Relaxed point defects in MoO3 (P21/c)

Each is one defect in a periodic cell, named by the atoms that it adds and removes. Nearby atoms may have rearranged, and its site needn't be the most stable one. Unless it was free, the lattice is the bulk crystal's, which may come from another functional.

N in place of one O atom (Mo16NO47, charge +3), loosely relaxed in HSE06:
64
Lattice="7.1919 -7.6202 0.0009 -7.1919 -7.6202 -0.0009 7.0401 0 -7.8251" pbc="T T T"
O 1.585 -7.557 -7.783
O 5.274 -7.583 -7.814
O 8.856 -7.527 -7.752
O 12.516 -7.317 -7.661
Mo 5.148 -10.978 -6.29
O 2.059 -9.604 -6.155
O 9.095 -9.646 -6.175
Mo 5.237 -3.974 -6.208
Mo 1.776 -7.923 -6.145
Mo 8.897 -7.949 -6.121
O 3.482 -4.235 -6.082
O 3.673 -11.911 -6.038
O 5.702 -5.739 -5.958
O 6.887 -11.416 -5.866
O 3.485 -7.249 -5.878
O 4.922 -2.031 -5.938
Mo 5.257 -0.35 -5.937
O 4.834 -9.334 -5.83
O 7.042 -7.988 -5.786
O 7.12 -3.572 -5.796
O -0.145 -8.021 -5.704
O 10.71 -7.445 -5.681
Mo 1.533 -4.158 -5.652
O 1.379 -5.848 -5.578
O 8.634 -5.806 -5.603
Mo 8.837 -4.112 -5.604
Mo 5.311 -7.455 -5.535
O 5.643 -13.532 -4.602
N -1.768 -6.971 -4.124
O 1.911 -11.363 -3.975
O 5.197 -3.832 -4.043
O 1.75 -3.722 -4.046
O 5.173 -11.072 -3.921
O 1.862 -7.997 -3.917
O 8.865 -8.005 -3.923
O 5.272 -7.39 -3.848
O -1.627 -9.308 -2.463
Mo 5.365 -3.395 -2.404
Mo 5.377 -11.049 -2.255
Mo 1.743 -7.904 -2.23
Mo 1.737 -0.298 -2.233
O 1.968 -13.366 -2.133
O -0.069 -11.529 -2.14
O 2.043 -5.742 -2.141
O -0.025 -3.993 -2.117
O -3.621 -7.798 -2.005
O -0.003 -7.334 -2.047
O 7.131 -7.297 -1.959
O 3.536 -3.464 -1.971
O 5.597 -9.387 -1.909
O 5.104 -5.554 -1.851
O 3.538 -11.174 -1.786
O 1.552 -9.535 -1.785
O 3.624 -7.782 -1.813
O -2.055 -5.615 -1.821
O 1.501 -1.919 -1.781
Mo 1.781 -11.725 -1.699
Mo -1.846 -7.297 -1.656
Mo 5.34 -7.211 -1.671
Mo 1.797 -4.106 -1.702
O -1.755 -10.918 -0.152
O 1.606 -11.801 -0.002
O 1.76 -4.151 -0.005
O -1.626 -3.77 -0.03

N in place of one O atom (Mo16NO47, charge +2, atomic moments summing to 0.9 μB), loosely relaxed in HSE06:
64
Lattice="7.1919 -7.6202 0.0009 -7.1919 -7.6202 -0.0009 7.0401 0 -7.8251" pbc="T T T"
O 1.646 -7.581 -7.798
O 8.923 -7.555 -7.774
O 5.182 -7.171 -7.782
O 12.426 -7.057 -7.699
O 5.004 -2 -6.469
Mo 5.237 -11.004 -6.36
O 4.964 -9.293 -6.203
Mo 5.308 -3.937 -6.2
O 8.975 -9.657 -6.132
O 2.027 -9.612 -6.106
Mo 1.747 -7.914 -6.14
Mo 8.882 -7.943 -6.126
O 3.407 -4.176 -6.052
Mo 5.254 -0.325 -6.098
O 3.712 -11.841 -5.95
O 7.051 -7.838 -5.869
O 6.87 -11.424 -5.785
O 3.446 -7.329 -5.764
O 7.177 -3.648 -5.78
O -0.16 -8.041 -5.749
Mo 1.725 -11.727 -5.575
O 10.707 -7.606 -5.607
O 1.36 -5.872 -5.618
O 8.765 -5.818 -5.616
Mo 1.647 -4.167 -5.62
Mo 5.292 -7.457 -5.477
O 5.52 -5.703 -5.501
O 5.541 -13.586 -4.674
N -1.773 -7.061 -4.222
O 5.159 -3.39 -4.086
O 1.778 -3.779 -3.983
O 1.941 -11.376 -3.931
O 5.182 -10.812 -3.851
O 1.768 -7.99 -3.876
O 8.805 -7.985 -3.9
O 5.312 -7.762 -3.801
Mo -1.787 -10.963 -2.391
O -0.081 -11.56 -2.27
Mo 5.41 -11.033 -2.206
Mo 1.714 -7.915 -2.189
O 5.083 -5.612 -2.177
Mo 1.742 -0.308 -2.213
O 1.956 -13.393 -2.1
O -1.579 -9.282 -2.103
O 2.043 -5.768 -2.106
O -2.099 -5.569 -2.088
O -0.021 -3.984 -2.118
O -3.609 -7.803 -2.029
O -0.019 -7.293 -1.96
O 7.119 -7.343 -1.904
O 3.56 -3.511 -1.942
O 1.497 -9.554 -1.77
O 3.608 -7.83 -1.844
O 1.533 -1.941 -1.784
Mo 1.791 -11.734 -1.692
O 3.521 -11.204 -1.721
Mo 5.318 -7.221 -1.743
Mo 1.831 -4.115 -1.702
O 5.598 -9.433 -1.602
Mo -1.867 -7.203 -1.648
O -1.675 -11.26 -0.211
O 1.513 -11.784 -0.016
O -1.591 -4.158 -0.015
O 1.783 -4.139 -0.001

N in place of one O atom (Mo16NO47, charge +1), loosely relaxed in HSE06:
64
Lattice="7.1919 -7.6202 0.0009 -7.1919 -7.6202 -0.0009 7.0401 0 -7.8251" pbc="T T T"
O 12.673 -7.712 -7.774
O 8.631 -4.166 -7.812
O 5.451 -3.271 -7.79
O 5.488 -13.197 -6.182
Mo 5.259 -11.026 -6.204
Mo 1.671 -7.881 -6.161
Mo 8.87 -7.871 -6.176
O 3.493 -11.58 -6.106
O 1.862 -9.584 -6.102
O 9.016 -9.578 -6.113
Mo 5.273 -3.402 -6.118
O 3.487 -7.388 -6.043
O 10.62 -7.42 -6.021
O 5.49 -5.577 -6.012
O 3.49 -3.924 -6.026
O 7.088 -11.213 -5.756
O 5.07 -9.38 -5.771
Mo 5.304 -14.793 -5.579
O -0.054 -7.765 -5.559
O 7.043 -7.762 -5.614
O 8.711 -5.754 -5.596
O 1.544 -5.742 -5.607
O 7.107 -3.586 -5.627
O 5.099 -1.779 -5.579
Mo 1.695 -11.676 -5.515
Mo 5.278 -7.211 -5.52
Mo 1.675 -4.043 -5.522
O 5.158 -11.338 -3.993
O 1.991 -11.404 -3.855
O 2.012 -7.989 -3.865
O 9.091 -8.008 -3.868
N -2.063 -6.784 -3.897
O 5.127 -3.989 -3.866
O 5.076 -7.121 -3.837
O 1.824 -3.754 -3.848
O -2.124 -6.154 -2.762
Mo 5.374 -11.044 -2.343
O -1.59 -9.541 -2.257
O 5.563 -9.342 -2.264
Mo 1.741 -8.002 -2.201
O -0.021 -7.496 -2.178
O 7.142 -7.346 -2.158
Mo 5.342 -3.744 -2.226
Mo 1.644 -0.368 -2.202
O 2.031 -13.484 -2.061
O -0.025 -11.725 -2.126
O 1.956 -5.809 -2.059
O -0.191 -4.179 -2.026
O 1.632 -9.68 -1.836
O 3.539 -3.626 -1.77
O 1.421 -2.03 -1.819
Mo 1.813 -11.826 -1.692
O 3.718 -11.435 -1.706
O -3.622 -7.973 -1.712
Mo -1.845 -7.802 -1.682
O 3.576 -7.799 -1.656
Mo 1.722 -4.166 -1.666
Mo 5.321 -7.364 -1.57
O 5.161 -5.618 -1.544
O -1.599 -10.975 -0.069
O 1.663 -11.805 -0.018
O -5.608 -7.595 -0.005
O -1.588 -7.597 -0.046
O 1.561 -7.588 -0.015

N in place of one O atom (Mo16NO47, atomic moments summing to 0.9 μB), loosely relaxed in HSE06:
64
Lattice="7.1919 -7.6202 0.0009 -7.1919 -7.6202 -0.0009 7.0401 0 -7.8251" pbc="T T T"
O 12.703 -7.738 -7.76
O 1.409 -7.605 -7.821
O 8.554 -4.127 -7.78
O 5.473 -3.226 -7.742
O 5.49 -13.187 -6.209
O 3.481 -11.579 -6.153
Mo 5.253 -11.035 -6.203
Mo 1.665 -7.876 -6.156
Mo 8.868 -7.867 -6.177
O 1.862 -9.58 -6.078
O 9.02 -9.576 -6.096
O 3.492 -7.383 -6.069
Mo 5.273 -3.388 -6.083
O 10.616 -7.413 -6.05
O 5.498 -5.575 -6.037
O 3.492 -3.92 -6.023
O 5.064 -9.386 -5.765
O 7.085 -11.206 -5.745
Mo 5.302 -14.792 -5.599
O 7.045 -7.765 -5.609
O 8.706 -5.753 -5.611
O 1.543 -5.74 -5.632
O 7.1 -3.579 -5.561
Mo 1.693 -11.673 -5.524
O -0.048 -7.764 -5.542
Mo 5.277 -7.207 -5.538
Mo 1.671 -4.038 -5.529
O 5.087 -1.767 -5.529
O 5.115 -11.363 -4.029
O 2.039 -11.414 -3.873
O 9.116 -7.976 -3.889
O 2.044 -7.927 -3.882
O 5.072 -7.104 -3.859
N -2.071 -6.774 -3.93
O 5.087 -4.017 -3.852
O 1.821 -3.769 -3.855
O -2.133 -6.196 -2.788
Mo 5.355 -11.057 -2.374
O 5.517 -9.344 -2.277
O -1.671 -9.546 -2.219
Mo 1.791 -7.959 -2.214
O -0.016 -7.569 -2.201
O 7.14 -7.393 -2.168
Mo 5.336 -3.799 -2.213
Mo 1.718 -0.353 -2.214
O 1.997 -13.479 -2.055
O 0.022 -11.666 -2.139
O 1.9 -5.8 -2.033
O -0.243 -4.181 -2.034
O 1.725 -9.659 -1.872
O 1.419 -2.031 -1.854
Mo 1.792 -11.799 -1.689
O 3.757 -11.499 -1.678
O -3.654 -7.972 -1.707
Mo -1.808 -7.838 -1.676
O 3.595 -7.759 -1.665
O 3.479 -3.657 -1.7
Mo 5.382 -7.383 -1.563
Mo 1.729 -4.128 -1.632
O 5.216 -5.626 -1.526
O -1.58 -10.979 -0.066
O 1.657 -11.756 -0.01
O -1.573 -7.657 -0.032
O 1.545 -7.601 -0.014

N in place of one O atom (Mo16NO47, charge -1), loosely relaxed in HSE06:
64
Lattice="7.1919 -7.6202 0.0009 -7.1919 -7.6202 -0.0009 7.0401 0 -7.8251" pbc="T T T"
O 8.606 -11.805 -7.817
O 8.59 -4.192 -7.821
Mo 5.265 -11.162 -6.175
O 1.867 -9.622 -6.178
O 9.069 -9.606 -6.164
Mo 1.662 -7.913 -6.194
Mo 8.887 -7.896 -6.192
Mo 5.266 -3.469 -6.159
O 3.463 -11.653 -6.142
O 3.48 -7.44 -6.086
O 10.621 -7.403 -6.068
O 3.501 -4.015 -6.128
O 5.503 -13.187 -5.96
O 5.51 -5.65 -6.001
O 7.113 -11.216 -5.667
O 5.057 -9.508 -5.721
O 7.085 -3.596 -5.655
O 5.048 -1.825 -5.738
Mo 1.681 -11.703 -5.552
O 7.065 -7.851 -5.628
O -0.054 -7.845 -5.607
Mo 5.29 -7.31 -5.603
O 1.535 -5.777 -5.598
O 8.668 -5.785 -5.585
Mo 1.686 -4.075 -5.55
Mo -1.899 -7.283 -5.518
O 5.074 -11.482 -3.895
O 1.959 -11.376 -3.906
O 1.971 -8.004 -3.911
O 9.15 -8.01 -3.917
O 5.076 -7.26 -3.918
N -2.064 -7.218 -3.868
O 5.087 -3.854 -3.92
O 1.962 -3.753 -3.902
Mo 5.359 -11.146 -2.263
Mo 5.357 -3.534 -2.273
O -0.047 -11.646 -2.17
O -1.649 -9.457 -2.228
O 5.548 -9.442 -2.245
Mo 1.721 -7.949 -2.235
O -0.019 -7.378 -2.188
O 7.165 -7.382 -2.241
O -0.048 -4.025 -2.176
Mo 1.72 -0.326 -2.241
O 2.005 -13.401 -2.099
O 2.012 -5.784 -2.098
O 1.508 -9.609 -1.836
O 1.511 -1.983 -1.832
Mo 1.777 -11.754 -1.671
O 3.547 -11.192 -1.699
O -3.633 -7.812 -1.739
O 3.56 -7.832 -1.739
Mo -1.864 -7.321 -1.655
Mo 5.333 -7.339 -1.671
O 5.161 -5.627 -1.69
Mo 1.776 -4.139 -1.675
O 3.546 -3.579 -1.705
O -2.03 -5.613 -1.622
O 5.647 -7.664 -0.051
O -1.563 -11.07 -0.032
O -1.57 -7.697 -0.004
O -5.625 -7.576 -0.026
O 1.564 -7.575 -0.018
O -1.551 -3.422 -0.018
